Relaxed crystal structures

SrAu4Zn2 (I4/mmm), relaxed in r2SCAN:
{"group": "I4/mmm", "cell": {"a": 7.067, "c": 5.348}, "sites": [["Sr", "2a", 0, 0, 0], ["Au", "8h", 0.3024, 0.3024, 0], ["Zn", "4d", 0, 0.5, 0.25]]}

KBa2Au4 (I-42d), relaxed in r2SCAN:
{"group": "I-42d", "cell": {"a": 9.684, "c": 9.749}, "sites": [["K", "4a", 0, 0, 0], ["Ba", "8d", 0.6591, 0.25, 0.125], ["Au", "16e", 0.9183, 0.1306, 0.313]]}

RbY2Au4 (I4/mmm), relaxed in r2SCAN:
{"group": "I4/mmm", "cell": {"a": 3.697, "c": 25.803}, "sites": [["Rb", "2a", 0, 0, 0], ["Y", "4e", 0, 0, 0.1607], ["Au", "4e", 0, 0, 0.3967], ["Au", "4e", 0, 0, 0.28]]}

KY2Au4 (I4/mmm), relaxed in r2SCAN:
{"group": "I4/mmm", "cell": {"a": 3.682, "c": 25.266}, "sites": [["K", "2a", 0, 0, 0], ["Y", "4e", 0, 0, 0.1586], ["Au", "4e", 0, 0, 0.4005], ["Au", "4e", 0, 0, 0.2806]]}

RbLa2Au4 (I4/mmm), relaxed in r2SCAN:
{"group": "I4/mmm", "cell": {"a": 3.897, "c": 25.993}, "sites": [["Rb", "2a", 0, 0, 0], ["La", "4e", 0, 0, 0.16], ["Au", "4e", 0, 0, 0.3995], ["Au", "4e", 0, 0, 0.2806]]}

KLa2Au4 (I4/mmm), relaxed in r2SCAN:
{"group": "I4/mmm", "cell": {"a": 3.877, "c": 25.492}, "sites": [["K", "2a", 0, 0, 0], ["La", "4e", 0, 0, 0.1578], ["Au", "4e", 0, 0, 0.4036], ["Au", "4e", 0, 0, 0.281]]}

KLa2Au4 (I4/mmm), relaxed in PBEsol:
{"group": "I4/mmm", "cell": {"a": 3.822, "c": 25.21}, "sites": [["K", "2a", 0, 0, 0], ["La", "4e", 0, 0, 0.1575], ["Au", "4e", 0, 0, 0.4027], ["Au", "4e", 0, 0, 0.28]]}

NaY2Au4 (I4/mmm), relaxed in r2SCAN:
{"group": "I4/mmm", "cell": {"a": 3.64, "c": 23.435}, "sites": [["Na", "2a", 0, 0, 0], ["Y", "4e", 0, 0, 0.1509], ["Au", "4e", 0, 0, 0.4163], ["Au", "4e", 0, 0, 0.2826]]}

KCa2Au4 (I4/mmm), relaxed in PBEsol:
{"group": "I4/mmm", "cell": {"a": 3.659, "c": 24.872}, "sites": [["K", "2a", 0, 0, 0], ["Ca", "4e", 0, 0, 0.1567], ["Au", "4e", 0, 0, 0.4046], ["Au", "4e", 0, 0, 0.2786]]}

KCa2Au4 (I4/mmm), relaxed in r2SCAN:
{"group": "I4/mmm", "cell": {"a": 3.709, "c": 25.096}, "sites": [["K", "2a", 0, 0, 0], ["Ca", "4e", 0, 0, 0.1567], ["Au", "4e", 0, 0, 0.4053], ["Au", "4e", 0, 0, 0.2799]]}

RbCa2Au4 (Immm), relaxed in r2SCAN:
{"group": "Immm", "cell": {"a": 4.052, "b": 4.648, "c": 19.737}, "sites": [["Rb", "2a", 0, 0, 0], ["Ca", "4j", 0.5, 0, 0.3134], ["Au", "4i", 0, 0, 0.4273], ["Au", "4j", 0.5, 0, 0.1613]]}

Rb2BaAu4 (Immm), relaxed in r2SCAN:
{"group": "Immm", "cell": {"a": 4.506, "b": 4.943, "c": 20.479}, "sites": [["Ba", "2a", 0, 0, 0], ["Rb", "4j", 0.5, 0, 0.3094], ["Au", "4i", 0, 0, 0.4335], ["Au", "4j", 0.5, 0, 0.1261]]}

K2BaAu4 (Immm), relaxed in r2SCAN:
{"group": "Immm", "cell": {"a": 4.371, "b": 4.878, "c": 20.096}, "sites": [["Ba", "2a", 0, 0, 0], ["K", "4j", 0.5, 0, 0.3093], ["Au", "4i", 0, 0, 0.4319], ["Au", "4j", 0.5, 0, 0.133]]}

CsLi2Au4 (P4/mmm), relaxed in PBEsol:
{"group": "P4/mmm", "cell": {"a": 3.911, "c": 9.728}, "sites": [["Cs", "1a", 0, 0, 0], ["Li", "1b", 0, 0, 0.5], ["Li", "1d", 0.5, 0.5, 0.5], ["Au", "4i", 0, 0.5, 0.3102]]}

RbLi2Au4 (P4/mmm), relaxed in r2SCAN:
{"group": "P4/mmm", "cell": {"a": 3.949, "c": 9.537}, "sites": [["Rb", "1a", 0, 0, 0], ["Li", "1b", 0, 0, 0.5], ["Li", "1d", 0.5, 0.5, 0.5], ["Au", "4i", 0, 0.5, 0.3069]]}

CsLi2Au4 (P4/mmm), relaxed in r2SCAN:
{"group": "P4/mmm", "cell": {"a": 3.96, "c": 9.817}, "sites": [["Cs", "1a", 0, 0, 0], ["Li", "1b", 0, 0, 0.5], ["Li", "1d", 0.5, 0.5, 0.5], ["Au", "4i", 0, 0.5, 0.3126]]}

CsMg2Au4 (P4/mmm), relaxed in PBEsol:
{"group": "P4/mmm", "cell": {"a": 4.123, "c": 9.84}, "sites": [["Cs", "1a", 0, 0, 0], ["Mg", "1b", 0, 0, 0.5], ["Mg", "1d", 0.5, 0.5, 0.5], ["Au", "4i", 0, 0.5, 0.312]]}

Cs2BaAu4 (Immm), relaxed in r2SCAN:
{"group": "Immm", "cell": {"a": 4.528, "b": 4.991, "c": 21.456}, "sites": [["Ba", "2a", 0, 0, 0], ["Cs", "4j", 0.5, 0, 0.3107], ["Au", "4i", 0, 0, 0.4363], ["Au", "4j", 0.5, 0, 0.1194]]}

Rb2BaAu4 (R-3m), relaxed in r2SCAN:
{"group": "R-3m", "cell": {"a": 4.837, "c": 40.266}, "sites": [["Rb", "6c", 0, 0, 0.1051], ["Ba", "3a", 0, 0, 0], ["Au", "6c", 0, 0, 0.2828], ["Au", "6c", 0, 0, 0.3838]]}

Rb2BaAu4 (I-42d), relaxed in r2SCAN:
{"group": "I-42d", "cell": {"a": 10.016, "c": 9.791}, "sites": [["Ba", "4a", 0, 0, 0], ["Rb", "8d", 0.606, 0.25, 0.125], ["Au", "16e", 0.9205, 0.1826, 0.265]]}

K2BaAu4 (R-3m), relaxed in r2SCAN:
{"group": "R-3m", "cell": {"a": 4.81, "c": 38.124}, "sites": [["K", "6c", 0, 0, 0.1072], ["Ba", "3a", 0, 0, 0], ["Au", "6c", 0, 0, 0.2789], ["Au", "6c", 0, 0, 0.3875]]}

K2BaAu4 (Pmma), relaxed in r2SCAN:
{"group": "Pmma", "cell": {"a": 4.827, "b": 4.336, "c": 20.382}, "sites": [["Ba", "2e", 0.25, 0, 0.8967], ["K", "2e", 0.25, 0, 0.2922], ["K", "2f", 0.25, 0.5, 0.5836], ["Au", "2f", 0.25, 0.5, 0.0323], ["Au", "2f", 0.25, 0.5, 0.1677], ["Au", "2f", 0.25, 0.5, 0.7628], ["Au", "2e", 0.25, 0, 0.4596]]}
